Relaxed point defects in TiAl2Ta (I4/mmm)

Each is one defect in a periodic cell, named by the atoms that it adds and removes. Nearby atoms may have rearranged, and its site needn't be the most stable one. Unless it was free, the lattice is the bulk crystal's, which may come from another functional.

One Ti vacancy (Al24Ta12Ti11), relaxed in r2SCAN:
47
Lattice="-5.9713 -5.9713 -4.0906 5.9713 -5.9713 -4.0906 3.9809 -3.9809 8.1811" pbc="T T T"
Al -0.002 -9.973 -6.152
Ta 0.007 -11.939 -4.064
Ti 1.991 -9.948 -4.109
Ta -0.002 -7.958 -4.092
Ta -3.997 -7.943 -4.098
Ta 3.999 -7.944 -4.098
Ti -2.002 -5.97 -4.088
Al 3.986 -9.945 -2.055
Al -1.999 -7.957 -2.054
Al 1.997 -7.959 -2.053
Al 5.974 -7.941 -2.062
Al -3.999 -5.972 -2.061
Al 3.999 -5.97 -2.063
Al 2.001 -11.947 -2.039
Al 0.007 -9.946 -2.046
Al 0 -5.973 -2.043
Al -1.991 -3.979 -2.046
Al 1.994 -3.98 -2.045
Ti 3.979 -11.953 0.001
Ti 0.002 -11.94 0.01
Ta 5.964 -9.955 0.002
Ta 2.003 -9.945 -0.004
Ti -0.006 -7.977 0.016
Ti 3.986 -7.946 -0.016
Ta -1.984 -5.968 -0.002
Ta 1.978 -5.978 0.004
Ti 0.002 -3.97 -0.001
Ti 3.979 -3.983 -0.01
Al 1.987 -11.943 2.045
Al 5.972 -11.944 2.046
Al 3.981 -9.95 2.043
Al 3.974 -5.977 2.046
Al 1.98 -3.977 2.039
Al -0.018 -9.954 2.063
Al 7.98 -9.951 2.061
Al -1.993 -7.982 2.062
Al 1.984 -7.964 2.053
Al 5.98 -7.967 2.054
Al -0.005 -5.978 2.055
Ti 5.983 -9.954 4.088
Ta -0.019 -7.98 4.098
Ta 3.983 -7.966 4.092
Ta 7.978 -7.98 4.098
Ti 1.99 -5.976 4.109
Ta 3.974 -3.985 4.064
Ti 1.99 -1.99 4.091
Al 3.983 -5.95 6.152

One Ta vacancy (Al24Ta11Ti12), relaxed in r2SCAN:
47
Lattice="-5.9713 -5.9713 -4.0906 5.9713 -5.9713 -4.0906 3.9809 -3.9809 8.1811" pbc="T T T"
Al -0.006 -9.954 -6.136
Ti 1.956 -13.896 -4.097
Ti 1.949 -9.993 -4.086
Ta -3.962 -7.967 -4.083
Ta -0.003 -7.97 -4.095
Ta 3.961 -7.985 -4.082
Ti 1.981 -5.979 -4.094
Al 2.003 -11.937 -2.041
Al 3.987 -9.954 -2.046
Al -0.001 -9.936 -2.041
Al -1.987 -7.955 -2.046
Al 1.984 -7.96 -2.045
Al 5.972 -7.978 -2.049
Al -3.969 -5.978 -2.049
Al 0.001 -5.972 -2.05
Al 3.969 -5.977 -2.049
Al -1.998 -3.993 -2.043
Al 2.002 -3.985 -2.044
Ti 0.015 -11.916 0.02
Ti 3.99 -11.935 0.004
Ta 2.01 -9.928 -0.009
Ta 5.974 -9.944 0.004
Ti -0.005 -7.958 0.01
Ti 4.022 -7.921 -0.004
Ta -1.994 -5.968 0
Ta 1.994 -5.974 0
Ti 0.005 -3.985 -0.01
Ti 4.015 -4.018 0.006
Al 2.005 -11.943 2.046
Al 7.947 -9.952 2.045
Al 0.003 -9.947 2.046
Al 3.993 -9.938 2.037
Al -2.002 -7.957 2.044
Al 5.977 -7.96 2.046
Al 1.998 -7.949 2.043
Al -0.001 -5.971 2.05
Al 3.969 -5.965 2.049
Al 1.987 -3.987 2.046
Al 5.96 -11.957 2.053
Ti 2.014 -9.934 4.081
Ta -0.018 -7.982 4.099
Ta 7.962 -7.962 4.091
Ta 3.998 -7.941 4.082
Ti 1.967 -5.989 4.1
Ta 3.962 -3.976 4.083
Al 3.978 -5.976 6.135
Ti 3.966 -4.007 8.161

One Al vacancy (Al23Ta12Ti12), relaxed in r2SCAN:
47
Lattice="-5.9713 -5.9713 -4.0906 5.9713 -5.9713 -4.0906 3.9809 -3.9809 8.1811" pbc="T T T"
Ti -0.001 -11.927 -8.114
Ti -1.979 -9.954 -4.153
Ti 1.982 -9.958 -4.156
Ta 0.002 -7.951 -4.132
Ta 3.986 -7.964 -4.093
Al 0.005 -9.955 -2.09
Al -1.985 -7.971 -2.066
Al 1.988 -7.973 -2.061
Al 0.001 -5.982 -2.055
Al 1.994 -11.938 -2.046
Al 3.968 -9.966 -2.046
Al 5.967 -7.974 -2.045
Al -3.973 -5.982 -2.047
Al 3.972 -5.98 -2.046
Al -1.982 -3.981 -2.045
Al 1.982 -3.982 -2.044
Ti -0.003 -11.934 -0.006
Ta 5.97 -9.952 0.001
Ta -1.983 -9.944 -0.001
Ta 1.982 -9.948 0.005
Ti -0.004 -7.965 0.003
Ti 3.98 -7.967 0.005
Ta -1.988 -5.98 -0.005
Ta 1.986 -5.976 0.002
Ta 5.973 -5.994 -0.033
Ti -0.004 -3.99 -0.001
Ta 1.983 -1.996 0.002
Ti 3.974 -11.95 0.063
Al 1.979 -11.934 2.047
Al 5.98 -11.934 2.045
Al 3.981 -9.943 2.044
Al 5.978 -7.953 2.044
Al 3.988 -5.961 2.031
Al 1.999 -3.986 2.039
Al -0.01 -9.945 2.066
Al 7.971 -9.946 2.06
Al -1.993 -7.957 2.09
Al 1.985 -7.956 2.055
Al -0.012 -5.976 2.06
Ti 1.997 -9.948 4.09
Ti 5.967 -9.946 4.087
Ta 0.017 -7.955 4.127
Ta 3.984 -7.956 4.09
Ta 7.941 -7.957 4.124
Ti 2 -5.964 4.088
Ti 1.995 -1.997 4.095
Al 3.982 -5.956 6.144
